Relaxed crystal structures

BaLu2Te4 (Cmcm), relaxed in r2SCAN+rVV10:
{"group": "Cmcm", "cell": {"a": 4.412, "b": 14.34, "c": 15.019}, "sites": [["Ba", "4c", 0, 0.3892, 0.25], ["Lu", "8f", 0, 0.1346, 0.0657], ["Te", "4c", 0, 0.0682, 0.25], ["Te", "8f", 0, 0.2314, 0.6118], ["Te", "4b", 0, 0.5, 0]]}

Ba3Pb4Te7 (R3), relaxed in r2SCAN+rVV10:
{"group": "R3", "cell": {"a": 12.598, "c": 11.639}, "sites": [["Pb", "3a", 0, 0, 0], ["Pb", "9b", 0.428, 0.1408, 0.0026], ["Ba", "9b", 0.5726, 0.8625, 0.0049], ["Te", "3a", 0, 0, 0.5164], ["Te", "9b", 0.4244, 0.1324, 0.5021], ["Te", "9b", 0.5601, 0.8408, 0.5054]]}

Ba3Pb4Te5Se2 (R-3m), relaxed in r2SCAN+rVV10:
{"group": "R-3m", "cell": {"a": 4.664, "c": 80.162}, "sites": [["Ba", "3a", 0, 0, 0], ["Ba", "6c", 0, 0, 0.7143], ["Pb", "6c", 0, 0, 0.431], ["Pb", "6c", 0, 0, 0.1437], ["Se", "6c", 0, 0, 0.3572], ["Te", "6c", 0, 0, 0.0745], ["Te", "6c", 0, 0, 0.7874], ["Te", "3b", 0, 0, 0.5]]}

Ba3Pb4Te5Se2 (I4/mmm), relaxed in r2SCAN+rVV10:
{"group": "I4/mmm", "cell": {"a": 4.669, "c": 46.434}, "sites": [["Ba", "2a", 0, 0, 0], ["Se", "4e", 0, 0, 0.0736], ["Pb", "4e", 0, 0, 0.143], ["Te", "4e", 0, 0, 0.2137], ["Pb", "4e", 0, 0, 0.2836], ["Te", "4e", 0, 0, 0.3527], ["Ba", "4e", 0, 0, 0.4254], ["Te", "2b", 0, 0, 0.5]]}

Ba3Pb4Te5Se2 (R3m), relaxed in r2SCAN+rVV10:
{"group": "R3m", "cell": {"a": 4.671, "c": 80.008}, "sites": [["Ba", "3a", 0, 0, 0], ["Se", "3a", 0, 0, 0.3568], ["Ba", "3a", 0, 0, 0.7143], ["Te", "3a", 0, 0, 0.0742], ["Ba", "3a", 0, 0, 0.4346], ["Se", "3a", 0, 0, 0.7908], ["Pb", "3a", 0, 0, 0.145], ["Te", "3a", 0, 0, 0.5013], ["Pb", "3a", 0, 0, 0.8579], ["Te", "3a", 0, 0, 0.214], ["Pb", "3a", 0, 0, 0.5706], ["Te", "3a", 0, 0, 0.9267], ["Pb", "3a", 0, 0, 0.2833], ["Te", "3a", 0, 0, 0.6395]]}
